Relaxed structures from a DFT study of these cases:
- an O vacancy near the interface of amorphous SiO2 on amorphous InGaZnO4 (model 2)
- an O vacancy with added F near the interface of amorphous SiO2 on amorphous InGaZnO4 (model 2)

They can include metastable forms and reference structures, such as a clean host or a free molecule. Learned potentials proposed many of the starting structures, and made any amorphous part.

A periodic cell (FGa20In20O149Si35Zn20, charge +3), relaxed in r2SCAN:
245
Lattice="11 0 0 0 11 0 0 0 26.7144" pbc="T T T"
O 1.206 6.979 0.069
In 0.017 9.165 0.097
Zn 8.908 1.082 0.222
O 6.899 1.326 0.157
O 3.537 9.068 0.209
Zn 10.629 3.358 0.539
O 7.17 3.825 0.576
O 6.705 6.807 0.727
Zn 5.765 0.02 0.863
O 6.761 9.392 0.895
O 9.646 10.498 1.07
Ga 2.525 10.547 1.156
Zn 2.703 7.62 1.307
F 9.879 7.925 1.526
Zn 0.074 6.097 1.601
O 9.439 2.35 1.739
Zn 2.298 2.609 1.66
O 3.972 6.265 1.715
O 4.193 0.064 1.837
O 1.398 9.183 1.81
O 0.886 4.126 1.898
O 9.16 5.431 1.95
O 1.577 0.891 2.161
In 8.337 9.375 2.372
Zn 10.53 0.795 2.464
In 7.925 3.474 2.641
In 5.766 6.68 2.584
O 1.408 6.786 2.905
O 3.35 3.33 3.049
In 2.897 5.329 3.272
O 7.516 7.711 3.411
O 6.598 2.101 3.466
Ga 4.558 10.235 3.493
O 6.867 5.153 3.611
Ga 1.482 8.528 3.65
O 8.927 10.951 3.603
Ga 8.685 6.111 3.699
O 3.444 8.767 3.682
O 6.395 10.216 3.718
In 0.182 3.672 3.821
Zn 4.765 2.429 3.972
Zn 1.926 0.861 4.257
O 0.168 1.691 4.261
O 9.251 4.149 4.345
O 4.503 6.311 4.413
O 3.87 0.631 4.49
Ga 7.305 0.736 4.504
O 9.993 6.945 4.63
O 0.836 10.031 4.606
O 1.597 4.711 5.087
Zn 6.917 8.677 5.144
Zn 10.099 0.119 5.161
Ga 5.821 5.184 5.284
Ga 3.698 7.772 5.427
O 1.766 7.809 5.521
O 4.622 3.695 5.571
O 8.678 1.375 5.712
O 5.034 9.066 5.891
Ga 2.82 3.669 6.12
O 6.651 6.786 6.135
O 8.323 9.623 6.11
O 6.218 0.982 6.221
O 2.393 1.853 6.246
In 0.212 6.383 6.186
In 9.081 3.334 6.393
O 7.098 4.264 6.367
In 4.314 0.108 6.511
Ga 1.09 9.502 6.46
O 0.009 0.032 6.902
O 3.937 6.749 7.007
Zn 6.157 2.751 7.207
O 9.553 5.324 7.188
O 2.7 9.916 7.238
Zn 7.912 0.43 7.337
Ga 7.752 5.849 7.32
Ga 0.92 1.548 7.378
O 10.907 3.069 7.41
Zn 5.539 7.783 7.47
O 10.882 8.373 7.471
Ga 9.056 8.866 7.598
O 2.834 4.151 7.883
O 7.981 2.318 8.124
O 1.065 6.115 8.196
Ga 2.966 6.008 8.354
O 8.213 7.434 8.378
O 4.427 0.669 8.575
Zn 0.036 4.508 8.739
Zn 3.385 2.538 8.835
O 8.374 10.165 8.783
O 5.377 3.11 8.94
O 1.715 1.493 9.046
O 7.179 5.264 9.04
O 5.42 8.816 8.997
Ga 0.661 7.849 9.249
In 3.525 9.741 9.167
O 2.568 7.781 9.537
Ga 8.578 2.702 9.825
O 4.166 5.792 9.788
Ga 8.705 6.165 9.828
Ga 5.649 4.689 9.909
O 0.477 9.604 10.04
O 9.974 1.525 10.066
Zn 9.793 10.591 10.074
O 9.463 4.38 10.172
O 10.325 7.074 10.243
In 6.987 8.916 10.326
In 5.284 1.335 10.445
Ga 0.695 2.002 10.476
O 3.728 2.704 10.793
O 1.035 3.833 10.763
O 3.48 10.623 11.046
O 7.321 2.128 11.079
Ga 3.704 7.091 11.131
O 7.877 7.112 11.184
O 6.065 10.607 11.305
O 8.689 9.738 11.523
Ga 2.721 3.95 11.624
O 5.914 4.741 11.724
In 1.559 10.128 11.737
O 5.318 7.882 11.829
Zn 10.543 4.617 11.926
O 0.896 1.119 12.053
O 2.981 5.698 12.229
In 9.637 7.971 12.263
O 2.718 8.282 12.26
In 7.543 0.352 12.523
Zn 6.929 3.388 12.661
O 10.829 6.311 12.733
In 6.69 6.399 12.785
In 4.387 9.649 12.765
Zn 1.487 7.068 13.191
O 0.32 9.032 13.289
O 2.596 3.393 13.37
O 6.135 1.867 13.469
O 8.102 4.729 13.487
O 10.357 3.481 13.6
O 9.005 0.735 13.804
O 8.194 7.544 13.83
O 2.435 10.498 13.771
In 0.946 2.082 13.87
O 5.66 10.5 14.137
In 3.454 5.044 14.273
O 5.263 6.204 14.382
Si 1.141 9.851 14.478
Si 9.173 4.101 14.571
Si 5.6 1.01 14.756
O 0.169 0.075 14.959
O 2.16 6.506 15.046
Si 9.523 10.99 15.115
O 4.129 1.497 15.231
O 8.959 9.5 15.274
O 8.3 3.02 15.397
Si 8.173 8.103 15.357
O 4.024 8.226 15.583
O 1.639 2.51 15.693
O 9.831 5.043 15.731
Si 5.294 7.219 15.69
O 1.442 8.916 15.743
O 6.598 8.132 15.756
O 6.598 1.163 16.028
Si 2.522 7.76 16.047
Si 3.153 2.393 16.144
O 3.876 3.958 16.143
O 9.189 0.785 16.466
Si 7.99 1.861 16.481
O 8.876 7.26 16.518
O 5.081 6.201 16.928
Si 9.381 5.84 17.085
Si 4.646 4.727 17.422
O 2.546 7.494 17.618
O 3.121 1.909 17.664
O 5.909 3.861 17.838
O 8.201 5.071 17.88
O 7.993 2.424 17.985
O 10.536 6.142 18.171
O 0.718 0.747 18.438
Si 7.39 3.822 18.502
O 3.62 4.81 18.637
Si 1.994 1.733 18.807
Si 2.562 7.893 19.194
O 1.38 3.152 19.27
O 9.848 9.739 19.307
O 2.964 9.432 19.455
Si 10.834 0.019 19.603
Si 10.841 6.518 19.728
O 1.117 7.5 19.771
O 2.88 1.05 19.983
O 3.639 7.018 20.002
O 7.349 3.824 20.109
Si 3.78 5.426 20.139
O 9.895 1.095 20.398
O 0.108 5.118 20.521
O 9.683 7.386 20.477
Si 2.548 10.571 20.539
Si 1.246 3.968 20.66
O 5.238 5.199 20.718
Si 9.283 8.947 20.651
O 0.949 10.49 20.671
O 2.642 4.713 21.029
O 7.696 8.993 21.043
Si 6.486 4.422 21.342
Si 9.38 0.547 21.841
O 0.977 2.855 21.81
O 9.816 9.935 21.894
O 7.761 0.483 21.996
O 3.201 10.424 21.987
O 7.375 5.477 22.158
O 5.888 3.249 22.285
Si 7.244 9.951 22.299
O 5.656 9.812 22.418
O 10.03 1.485 22.985
Si 4.388 10.571 23.042
Si 0.454 2.231 23.184
O 4.841 1.08 23.391
O 9.588 4.894 23.417
O 8.88 7.328 23.416
Si 8.248 5.826 23.457
Si 5.288 2.604 23.613
O 7.846 9.641 23.797
O 1.38 1.17 24.027
O 3.929 3.338 24.199
O 0.473 3.428 24.278
O 0.886 5.982 24.375
Si 8.894 8.583 24.43
O 3.868 9.889 24.419
Si 10.747 4.835 24.506
O 6.414 2.765 24.79
O 7.437 5.567 24.81
O 10.325 9.112 24.914
O 3.103 7.351 24.968
Si 3.981 8.644 25.421
Si 1.995 6.302 25.501
O 5.558 8.25 25.477
Si 1.168 1.218 25.636
Si 3.424 3.466 25.717
O 8.209 8.059 25.858
O 2.727 4.901 25.978
O 10.177 4.852 26.064
O 10.713 1.696 26.179
O 2.309 2.329 26.265
O 1.521 10.775 26.291
Si 6.289 2.791 26.4
Si 6.743 8.155 26.538
O 4.688 3.077 26.708
In 8.229 5.556 26.673

A periodic cell (FGa20In20O149Si35Zn20, net moment 1 μB), relaxed in r2SCAN:
245
Lattice="11 0 0 0 11 0 0 0 26.7144" pbc="T T T"
O 6.894 1.302 0.124
O 1.221 6.964 0.056
In 0.032 9.139 0.084
Zn 8.908 1.046 0.228
O 3.525 9.053 0.184
Zn 10.613 3.337 0.552
O 7.163 3.813 0.557
O 6.705 6.815 0.712
O 6.775 9.404 0.885
Zn 5.808 0.054 1.003
O 9.659 10.461 1.02
Ga 2.514 10.535 1.153
Zn 2.715 7.602 1.327
F 9.875 7.874 1.454
O 9.404 2.322 1.706
Zn 2.249 2.604 1.701
Zn 0.077 6.078 1.66
O 3.992 6.248 1.71
O 1.396 9.164 1.792
O 4.173 0.033 1.851
O 0.851 4.107 1.891
O 9.15 5.41 1.943
O 1.543 0.876 2.107
In 8.364 9.357 2.374
Zn 10.499 0.785 2.494
In 5.768 6.697 2.601
In 7.919 3.454 2.663
O 1.431 6.772 2.902
O 3.394 3.346 2.978
In 2.93 5.326 3.304
O 6.563 2.058 3.391
O 7.529 7.7 3.404
Ga 4.543 10.216 3.53
O 6.854 5.143 3.611
O 8.921 10.943 3.561
Ga 8.683 6.087 3.721
Ga 1.484 8.513 3.657
O 3.442 8.741 3.664
O 6.383 10.223 3.688
In 0.192 3.689 3.872
Zn 4.752 2.423 3.97
Zn 1.899 0.811 4.237
O 0.184 1.695 4.247
O 9.232 4.153 4.338
O 4.51 6.327 4.427
O 3.835 0.637 4.475
Ga 7.301 0.742 4.493
O 10.017 6.927 4.601
O 0.862 10.023 4.589
O 1.629 4.71 5.106
Zn 6.916 8.689 5.136
Zn 10.062 0.144 5.185
Ga 5.815 5.181 5.297
Ga 3.696 7.78 5.446
O 4.602 3.705 5.532
O 1.77 7.802 5.525
O 8.631 1.431 5.657
O 5.023 9.088 5.873
O 6.657 6.794 6.133
O 8.321 9.64 6.088
O 6.178 0.995 6.219
Ga 2.83 3.658 6.156
In 0.215 6.386 6.185
O 2.426 1.835 6.311
In 9.078 3.32 6.41
O 7.079 4.271 6.391
In 4.266 0.164 6.52
Ga 1.081 9.515 6.453
O 0.008 0.026 6.922
O 3.95 6.764 7.025
O 9.549 5.327 7.2
O 2.697 9.898 7.238
Zn 7.88 0.454 7.312
Zn 6.19 2.739 7.266
Ga 7.743 5.852 7.331
Ga 0.922 1.53 7.415
O 10.943 3.079 7.395
Zn 5.554 7.811 7.462
O 10.876 8.37 7.463
Ga 9.053 8.885 7.569
O 2.86 4.165 7.906
O 8.065 2.328 8.129
O 1.074 6.128 8.21
Ga 2.98 6.008 8.366
O 8.207 7.458 8.369
O 4.419 0.655 8.588
Zn 0.023 4.525 8.712
O 8.382 10.175 8.777
Zn 3.354 2.542 8.873
O 5.424 3.09 8.997
O 5.426 8.8 9.022
O 1.681 1.464 9.094
O 7.189 5.289 9.065
Ga 0.665 7.851 9.241
In 3.535 9.747 9.165
O 2.58 7.783 9.558
Ga 8.602 2.731 9.822
O 4.182 5.797 9.805
Ga 8.722 6.198 9.817
Ga 5.656 4.675 9.915
O 0.512 9.608 10.036
Zn 9.841 10.598 10.02
O 9.962 1.534 10.163
O 9.487 4.409 10.176
O 10.335 7.093 10.25
In 7.046 8.964 10.276
In 5.284 1.36 10.426
Ga 0.694 2.011 10.519
O 3.706 2.673 10.847
O 1.04 3.835 10.825
O 7.358 2.17 11.105
Ga 3.701 7.106 11.129
O 3.497 10.622 11.057
O 7.885 7.142 11.183
O 6.104 10.634 11.309
O 8.742 9.755 11.516
Ga 2.736 3.934 11.654
In 1.577 10.134 11.745
O 5.907 4.757 11.75
Zn 10.574 4.691 11.922
O 5.309 7.88 11.854
O 0.908 1.118 12.098
O 2.983 5.704 12.231
In 9.662 7.962 12.251
O 2.715 8.287 12.287
In 7.652 0.413 12.425
Zn 6.913 3.401 12.672
In 4.418 9.665 12.734
In 6.688 6.431 12.766
O 10.777 6.313 12.868
Zn 1.468 7.061 13.159
O 0.31 9.074 13.305
O 2.591 3.43 13.427
O 6.194 1.834 13.485
O 8.07 4.742 13.546
O 10.337 3.469 13.608
O 8.165 7.589 13.839
O 2.445 10.514 13.803
O 8.989 0.714 13.864
In 0.953 2.111 13.888
O 5.605 10.467 14.198
In 3.473 5.09 14.251
O 5.283 6.233 14.415
Si 1.148 9.865 14.487
Si 9.17 4.096 14.576
Si 5.619 0.985 14.751
O 0.177 0.074 15.013
O 2.174 6.508 15.074
O 4.164 1.539 15.226
Si 9.537 10.975 15.155
O 8.3 3.02 15.431
Si 8.171 8.105 15.369
O 8.989 9.484 15.362
O 4.031 8.24 15.647
O 1.639 2.469 15.738
Si 5.304 7.241 15.719
O 9.85 5.003 15.763
O 6.607 8.152 15.82
O 1.446 8.924 15.762
O 6.601 1.138 16.049
Si 3.167 2.408 16.129
O 3.875 3.983 16.15
Si 2.521 7.765 16.052
O 9.197 0.779 16.507
Si 7.989 1.845 16.486
O 8.859 7.222 16.52
O 5.1 6.216 16.964
Si 9.39 5.819 17.086
Si 4.65 4.737 17.417
O 2.526 7.483 17.632
O 3.174 1.929 17.664
O 5.912 3.873 17.848
O 8.232 5.054 17.924
O 7.975 2.404 18.001
O 10.552 6.147 18.168
O 0.751 0.746 18.416
Si 7.391 3.809 18.507
O 3.629 4.811 18.644
Si 2.026 1.739 18.777
Si 2.564 7.887 19.195
O 1.397 3.151 19.252
O 9.877 9.732 19.279
O 2.971 9.428 19.449
Si 10.856 0.021 19.572
Si 10.851 6.512 19.722
O 1.125 7.495 19.798
O 2.899 1.052 19.966
O 3.643 7.019 20.012
O 7.339 3.806 20.117
Si 3.785 5.425 20.141
O 9.904 1.094 20.356
O 0.114 5.106 20.509
O 9.688 7.385 20.462
Si 2.561 10.577 20.524
Si 1.254 3.956 20.647
Si 9.298 8.95 20.625
O 5.239 5.201 20.733
O 0.962 10.499 20.653
O 2.643 4.711 21.025
O 7.708 9.001 21.004
Si 6.481 4.407 21.351
Si 9.385 0.553 21.802
O 0.985 2.829 21.778
O 7.766 0.486 21.941
O 9.827 9.945 21.857
O 3.217 10.427 21.966
O 7.372 5.455 22.168
O 5.873 3.226 22.273
Si 7.257 9.953 22.269
O 5.668 9.806 22.38
O 10.024 1.497 22.942
Si 4.401 10.551 23.033
Si 0.457 2.224 23.167
O 4.86 1.056 23.381
O 9.608 4.918 23.388
O 8.844 7.34 23.383
Si 8.253 5.824 23.462
Si 5.289 2.587 23.616
O 7.872 9.663 23.757
O 1.369 1.154 24
O 3.925 3.313 24.181
O 0.482 3.435 24.229
O 0.898 5.974 24.365
Si 8.894 8.585 24.417
O 3.868 9.849 24.381
Si 10.752 4.833 24.499
O 6.423 2.757 24.772
O 7.463 5.557 24.817
O 3.121 7.326 24.94
O 10.339 9.079 24.878
Si 3.984 8.624 25.418
Si 2.007 6.291 25.501
O 5.566 8.251 25.459
Si 1.164 1.2 25.623
Si 3.42 3.44 25.71
O 8.194 8.08 25.827
O 2.739 4.884 25.95
O 10.165 4.822 26.035
O 10.708 1.694 26.13
O 2.304 2.311 26.225
O 1.531 10.755 26.252
Si 6.296 2.772 26.392
Si 6.743 8.169 26.54
O 4.692 3.051 26.676
In 8.232 5.548 26.705

A periodic cell (FGa20In20O149Si35Zn20, charge +1), relaxed in r2SCAN:
245
Lattice="11 0 0 0 11 0 0 0 26.7144" pbc="T T T"
O 6.922 1.324 0.128
In 0.086 9.105 0.078
Zn 8.971 1.062 0.226
O 3.562 9.066 0.181
Zn 10.644 3.429 0.602
O 7.188 3.819 0.552
O 6.73 6.815 0.73
Zn 5.81 0.041 0.901
O 6.787 9.395 0.909
O 9.695 10.451 1.024
Ga 2.548 10.554 1.15
Zn 2.714 7.578 1.262
F 9.893 7.89 1.544
O 9.452 2.333 1.729
Zn 2.251 2.622 1.705
O 4.01 6.242 1.698
O 4.218 0.057 1.836
O 1.439 9.2 1.815
O 0.859 4.153 2.016
O 9.077 5.377 1.976
O 1.586 0.889 2.148
Zn 10.89 6.183 2.208
In 8.373 9.357 2.374
Zn 10.538 0.763 2.482
In 7.904 3.413 2.626
In 5.769 6.683 2.596
O 1.544 6.838 2.889
O 3.417 3.337 2.984
In 2.926 5.303 3.265
O 6.574 2.041 3.423
O 7.539 7.674 3.434
Ga 4.588 10.256 3.503
O 6.811 5.107 3.627
Ga 1.597 8.576 3.645
O 8.94 10.933 3.563
O 3.521 8.769 3.698
O 6.413 10.201 3.731
Ga 8.571 6.005 3.762
In 0.139 3.641 3.922
Zn 4.766 2.42 3.986
Zn 1.925 0.832 4.268
O 0.179 1.658 4.273
O 10.185 6.641 4.342
O 9.163 4.059 4.35
O 4.5 6.313 4.418
O 3.871 0.635 4.495
Ga 7.33 0.728 4.51
O 0.906 10.025 4.608
O 1.604 4.691 5.102
Zn 10.074 0.106 5.192
Zn 6.915 8.687 5.154
Ga 5.777 5.169 5.322
O 4.576 3.696 5.544
O 1.796 7.789 5.519
Ga 3.726 7.765 5.457
O 8.649 1.389 5.695
O 5.054 9.057 5.932
In 0.246 6.366 6.147
O 6.667 6.771 6.117
O 8.387 9.576 6.053
O 6.202 0.973 6.241
Ga 2.808 3.648 6.16
O 2.395 1.829 6.283
In 9.056 3.3 6.43
O 7.053 4.251 6.403
In 4.305 0.117 6.528
Ga 1.101 9.505 6.461
O 0.015 0 6.936
O 3.981 6.711 7.014
O 9.549 5.347 7.078
O 2.718 9.876 7.241
Zn 7.902 0.446 7.341
Zn 6.189 2.713 7.285
Ga 7.749 5.834 7.321
Ga 0.909 1.521 7.41
O 10.935 3.079 7.394
O 10.885 8.335 7.427
Zn 5.572 7.772 7.486
Ga 9.064 8.863 7.577
O 2.836 4.149 7.913
O 8.063 2.324 8.145
O 1.077 6.109 8.184
Ga 2.988 6 8.366
O 8.216 7.431 8.356
O 4.429 0.642 8.586
Zn 0.107 4.482 8.752
O 8.386 10.154 8.767
Zn 3.358 2.525 8.872
O 5.416 3.082 9.001
O 5.431 8.775 9.033
O 1.685 1.455 9.077
O 7.21 5.262 9.055
Ga 0.671 7.834 9.226
In 3.545 9.732 9.173
O 2.584 7.759 9.532
Ga 8.614 2.719 9.837
O 4.202 5.792 9.794
Ga 8.732 6.184 9.815
Ga 5.674 4.666 9.913
O 0.513 9.595 10.013
Zn 9.832 10.582 10.034
O 9.978 1.518 10.142
O 9.508 4.398 10.155
O 10.339 7.087 10.23
In 7.026 8.941 10.314
In 5.288 1.358 10.436
Ga 0.708 1.988 10.516
O 3.696 2.648 10.844
O 1.047 3.826 10.787
O 7.364 2.156 11.108
Ga 3.72 7.087 11.131
O 3.494 10.603 11.056
O 7.891 7.12 11.178
O 6.096 10.632 11.301
O 8.728 9.739 11.514
Ga 2.74 3.922 11.65
O 5.925 4.745 11.741
In 1.572 10.115 11.733
Zn 10.581 4.669 11.924
O 5.325 7.881 11.852
O 0.919 1.105 12.094
O 3.004 5.685 12.224
In 9.667 7.949 12.252
O 2.719 8.266 12.264
In 7.621 0.39 12.459
Zn 6.932 3.394 12.678
O 10.793 6.302 12.841
In 6.701 6.414 12.775
In 4.399 9.65 12.756
Zn 1.482 7.039 13.16
O 0.315 9.066 13.282
O 2.576 3.42 13.415
O 6.178 1.843 13.481
O 8.091 4.741 13.529
O 10.348 3.467 13.602
O 9.007 0.716 13.839
O 8.177 7.58 13.829
O 2.457 10.484 13.789
In 0.95 2.095 13.895
O 5.635 10.474 14.17
In 3.473 5.062 14.261
O 5.284 6.213 14.399
Si 1.151 9.849 14.474
Si 9.182 4.097 14.575
Si 5.621 0.987 14.754
O 0.185 0.065 14.99
O 2.179 6.494 15.062
Si 9.542 10.977 15.14
O 4.161 1.514 15.234
O 8.984 9.489 15.335
O 8.304 3.019 15.414
Si 8.178 8.102 15.361
O 4.035 8.228 15.608
O 1.646 2.458 15.736
Si 5.307 7.226 15.702
O 1.443 8.903 15.742
O 9.856 5.007 15.759
O 6.609 8.138 15.795
O 6.613 1.139 16.04
Si 2.528 7.755 16.041
Si 3.17 2.391 16.143
O 3.882 3.965 16.149
O 9.209 0.786 16.488
Si 7.999 1.85 16.482
O 8.875 7.229 16.509
O 5.1 6.204 16.944
Si 9.393 5.824 17.086
Si 4.653 4.729 17.419
O 2.548 7.492 17.619
O 3.175 1.923 17.678
O 5.912 3.864 17.853
O 8.22 5.06 17.902
O 7.988 2.412 17.993
O 10.544 6.145 18.178
O 0.753 0.757 18.435
Si 7.396 3.813 18.507
O 3.629 4.822 18.639
Si 2.031 1.743 18.801
Si 2.572 7.901 19.185
O 1.411 3.16 19.27
O 9.871 9.75 19.301
O 2.982 9.44 19.439
Si 10.862 0.029 19.593
Si 10.858 6.525 19.728
O 1.127 7.516 19.773
O 2.903 1.055 19.988
O 3.645 7.032 20.006
O 7.358 3.818 20.117
Si 3.8 5.441 20.135
O 9.928 1.106 20.39
O 0.141 5.127 20.521
O 9.7 7.397 20.477
Si 2.568 10.572 20.532
Si 9.307 8.961 20.649
Si 1.277 3.973 20.662
O 5.269 5.233 20.698
O 0.97 10.488 20.66
O 2.673 4.72 21.033
O 7.719 9.016 21.035
Si 6.499 4.439 21.342
Si 9.414 0.562 21.837
O 1.008 2.853 21.801
O 9.842 9.95 21.887
O 7.796 0.505 21.984
O 3.216 10.405 21.977
O 7.393 5.484 22.161
O 5.869 3.281 22.278
Si 7.272 9.976 22.295
O 5.682 9.854 22.392
O 10.063 1.501 22.977
Si 4.404 10.59 23.03
Si 0.487 2.249 23.19
O 4.818 1.115 23.344
O 9.615 4.924 23.404
O 8.873 7.352 23.407
Si 8.267 5.84 23.463
Si 5.274 2.631 23.608
O 7.866 9.664 23.79
O 1.407 1.196 24.039
O 3.926 3.37 24.201
O 0.505 3.462 24.253
O 0.908 6.006 24.342
Si 8.912 8.601 24.433
O 3.916 9.913 24.411
Si 10.771 4.86 24.506
O 6.417 2.76 24.767
O 7.462 5.574 24.814
O 3.18 7.359 24.877
O 10.344 9.127 24.893
Si 4.021 8.652 25.403
Si 2.026 6.371 25.454
O 5.602 8.272 25.465
Si 1.191 1.251 25.656
Si 3.431 3.514 25.729
O 8.233 8.074 25.857
O 10.185 4.853 26.044
O 2.74 4.958 25.962
O 10.744 1.754 26.184
O 2.319 2.379 26.273
O 1.555 10.801 26.28
Si 6.305 2.789 26.382
Si 6.77 8.164 26.548
O 4.711 3.105 26.686
In 8.258 5.557 26.687
O 1.264 7.131 26.677

A periodic cell (FGa20In20O149Si35Zn20, charge +1), relaxed in r2SCAN:
245
Lattice="11 0 0 0 11 0 0 0 26.7144" pbc="T T T"
O 6.896 1.309 0.141
O 1.212 6.963 0.067
In 0.026 9.146 0.095
Zn 8.908 1.058 0.232
O 3.53 9.056 0.195
Zn 10.612 3.344 0.553
O 7.166 3.815 0.57
O 6.703 6.809 0.72
O 6.765 9.396 0.889
Zn 5.788 0.041 0.957
O 9.65 10.47 1.031
Ga 2.515 10.535 1.157
Zn 2.716 7.602 1.319
F 9.876 7.895 1.492
Zn 0.077 6.088 1.649
O 9.413 2.331 1.724
Zn 2.258 2.599 1.685
O 3.993 6.247 1.712
O 4.176 0.041 1.85
O 1.396 9.165 1.799
O 0.853 4.112 1.903
O 9.154 5.42 1.943
O 1.548 0.877 2.122
In 8.347 9.369 2.374
Zn 10.503 0.778 2.495
In 5.771 6.686 2.597
In 7.919 3.458 2.662
O 1.435 6.771 2.9
O 3.376 3.344 2.985
In 2.926 5.326 3.298
O 6.565 2.075 3.412
O 7.522 7.704 3.403
Ga 4.548 10.225 3.525
O 6.864 5.147 3.612
O 8.919 10.944 3.566
Ga 8.683 6.093 3.712
Ga 1.491 8.512 3.654
O 3.449 8.748 3.665
O 6.386 10.227 3.693
In 0.185 3.674 3.858
Zn 4.747 2.427 3.97
Zn 1.901 0.816 4.247
O 0.18 1.692 4.251
O 9.241 4.153 4.336
O 4.513 6.331 4.414
O 3.842 0.638 4.479
Ga 7.301 0.749 4.5
O 10.021 6.923 4.593
O 0.866 10.021 4.588
O 1.612 4.701 5.084
Zn 6.918 8.694 5.14
Zn 10.054 0.135 5.189
Ga 5.808 5.185 5.297
Ga 3.699 7.785 5.441
O 4.582 3.723 5.513
O 1.77 7.794 5.518
O 8.633 1.435 5.66
O 5.029 9.087 5.871
Ga 2.816 3.662 6.147
O 6.654 6.793 6.122
O 8.331 9.64 6.08
O 6.182 0.997 6.221
In 0.201 6.399 6.192
O 2.414 1.841 6.29
In 9.076 3.323 6.413
O 7.071 4.266 6.38
Ga 1.082 9.518 6.449
In 4.277 0.155 6.521
O 0.011 0.028 6.914
O 3.952 6.757 7.008
O 9.544 5.328 7.173
O 2.702 9.893 7.227
Zn 7.888 0.459 7.321
Zn 6.199 2.737 7.274
Ga 7.742 5.852 7.319
Ga 0.917 1.536 7.406
O 10.948 3.091 7.38
Zn 5.553 7.803 7.461
O 10.873 8.373 7.45
Ga 9.048 8.888 7.572
O 2.851 4.173 7.893
O 8.065 2.333 8.128
O 1.065 6.126 8.192
Ga 2.974 6.02 8.357
O 8.206 7.452 8.35
O 4.416 0.656 8.58
Zn 0.046 4.511 8.735
O 8.375 10.174 8.773
Zn 3.35 2.552 8.866
O 5.412 3.094 8.987
O 7.185 5.286 9.047
O 5.423 8.804 9.009
O 1.682 1.47 9.078
Ga 0.657 7.856 9.237
In 3.531 9.748 9.163
O 2.571 7.782 9.533
Ga 8.597 2.726 9.828
O 4.183 5.807 9.788
Ga 8.714 6.196 9.809
Ga 5.653 4.68 9.906
O 0.498 9.612 10.025
Zn 9.818 10.598 10.039
O 9.966 1.533 10.138
O 9.481 4.407 10.164
O 10.324 7.095 10.231
In 7.019 8.957 10.294
In 5.275 1.369 10.427
Ga 0.695 2.005 10.509
O 3.696 2.678 10.836
O 1.032 3.839 10.791
O 3.482 10.62 11.048
O 7.347 2.162 11.099
Ga 3.701 7.101 11.126
O 7.875 7.136 11.172
O 6.082 10.64 11.293
O 8.715 9.749 11.516
Ga 2.723 3.935 11.648
O 5.909 4.758 11.733
In 1.563 10.132 11.737
O 5.308 7.89 11.84
Zn 10.565 4.682 11.921
O 0.907 1.121 12.089
O 2.986 5.699 12.221
In 9.65 7.959 12.249
O 2.707 8.281 12.265
In 7.606 0.397 12.452
Zn 6.914 3.403 12.668
In 4.392 9.662 12.741
O 10.776 6.313 12.844
In 6.683 6.426 12.766
Zn 1.464 7.057 13.159
O 0.303 9.072 13.287
O 2.564 3.431 13.413
O 6.168 1.85 13.475
O 8.069 4.747 13.529
O 10.329 3.474 13.597
O 8.988 0.718 13.84
O 8.158 7.586 13.828
O 2.442 10.498 13.789
In 0.934 2.107 13.888
O 5.618 10.482 14.165
In 3.456 5.078 14.256
O 5.266 6.228 14.397
Si 1.138 9.86 14.476
Si 9.162 4.102 14.57
Si 5.606 0.995 14.746
O 0.169 0.074 14.989
O 2.163 6.508 15.062
Si 9.527 10.978 15.138
O 4.146 1.527 15.222
O 8.976 9.488 15.336
O 8.29 3.021 15.413
Si 8.162 8.105 15.36
O 4.019 8.239 15.621
O 1.628 2.466 15.731
Si 5.291 7.236 15.703
O 1.431 8.919 15.748
O 9.839 5.009 15.755
O 6.594 8.147 15.797
O 6.594 1.144 16.035
Si 2.511 7.764 16.045
Si 3.153 2.4 16.133
O 3.862 3.974 16.145
O 9.19 0.784 16.487
Si 7.983 1.851 16.477
O 8.852 7.228 16.51
O 5.08 6.212 16.945
Si 9.38 5.825 17.083
Si 4.64 4.733 17.412
O 2.523 7.49 17.623
O 3.16 1.923 17.666
O 5.906 3.871 17.832
O 8.219 5.059 17.915
O 7.974 2.41 17.989
O 10.539 6.152 18.166
O 0.742 0.746 18.428
Si 7.383 3.812 18.5
O 3.627 4.808 18.643
Si 2.019 1.737 18.788
Si 2.559 7.89 19.189
O 1.392 3.15 19.262
O 9.87 9.735 19.295
O 2.963 9.43 19.45
Si 10.851 0.022 19.588
Si 10.844 6.514 19.721
O 1.121 7.494 19.79
O 2.895 1.052 19.974
O 3.641 7.021 20.001
O 7.326 3.807 20.11
Si 3.781 5.429 20.139
O 9.901 1.094 20.377
O 0.106 5.109 20.509
O 9.686 7.385 20.471
Si 2.557 10.575 20.53
Si 9.295 8.949 20.639
Si 1.249 3.962 20.652
O 5.232 5.205 20.739
O 0.959 10.501 20.667
O 2.637 4.719 21.026
O 7.706 8.998 21.024
Si 6.476 4.408 21.348
Si 9.386 0.549 21.822
O 0.983 2.843 21.795
O 9.825 9.94 21.877
O 7.767 0.484 21.971
O 3.217 10.422 21.972
O 7.374 5.452 22.166
O 5.872 3.231 22.28
Si 7.257 9.951 22.288
O 5.669 9.806 22.403
O 10.029 1.492 22.963
Si 4.397 10.555 23.039
Si 0.459 2.227 23.177
O 4.853 1.061 23.394
O 9.601 4.903 23.403
O 8.854 7.329 23.399
Si 8.249 5.817 23.462
Si 5.287 2.59 23.62
O 7.867 9.651 23.78
O 1.374 1.161 24.016
O 3.924 3.318 24.195
O 0.481 3.43 24.255
O 0.891 5.974 24.374
Si 8.896 8.575 24.427
O 3.865 9.858 24.395
Si 10.75 4.83 24.506
O 6.419 2.759 24.784
O 7.452 5.554 24.817
O 10.338 9.074 24.897
O 3.112 7.33 24.957
Si 3.981 8.628 25.421
Si 2 6.291 25.507
O 5.561 8.245 25.466
Si 1.164 1.205 25.633
Si 3.421 3.447 25.72
O 8.2 8.063 25.843
O 10.167 4.831 26.05
O 2.732 4.886 25.968
O 10.709 1.696 26.155
O 2.304 2.316 26.249
O 1.525 10.759 26.267
Si 6.294 2.777 26.4
Si 6.741 8.16 26.54
O 4.692 3.057 26.693
In 8.229 5.549 26.695
